Relaxed surfaces of LiAs3O8 (Cmmm)

Miller indices refer to the conventional cell with roughly a = 6.3 Å, b = 6.0 Å, c = 5.8 Å. A slab's termination, or an adsorbate's site, needn't be the most stable one. Unless it was free, the lattice is the bulk crystal's, which may come from another functional.

A (100) slab (12 As, 4 Li and 32 O atoms), relaxed in r2SCAN with the first 20 atoms held:
48
Lattice="5.6428 0 0 0 5.9953 0 0 0 26.2382" pbc="T T F"
Li 0 0 11.504
As 2.821 0 11.504
O 1.484 1.186 11.504
O 4.158 1.186 11.504
As 1.371 2.998 11.504
As 4.272 2.998 11.504
O 1.484 4.809 11.504
O 4.158 4.809 11.504
O 0 2.998 12.687
O 2.821 2.998 12.749
O 2.821 0 13.489
O 0 0 13.551
As 1.371 0 14.734
As 4.272 0 14.734
O 1.484 1.812 14.734
O 4.158 1.812 14.734
Li 0 2.998 14.734
As 2.821 2.998 14.734
O 1.484 4.184 14.734
O 4.158 4.184 14.734
O 0 0 6.989
O 2.821 0 7.063
As 1.395 0 8.16
As 4.248 0 8.16
O 1.495 1.847 8.193
O 4.148 1.847 8.193
O 1.495 4.148 8.193
O 4.148 4.148 8.193
Li 0 2.998 8.341
As 2.821 2.998 8.427
O 0 0 9.366
O 2.821 0 9.56
O 0 2.998 10.316
O 2.821 2.998 10.26
O 0 0 15.922
O 2.821 0 15.978
O 2.821 2.998 16.679
O 0 2.998 16.873
As 2.821 0 17.811
Li 0 0 17.897
O 1.495 1.151 18.045
O 4.148 1.151 18.045
O 1.495 4.845 18.045
O 4.148 4.845 18.045
As 1.395 2.998 18.078
As 4.248 2.998 18.078
O 0 2.998 19.249
O 2.821 2.998 19.176
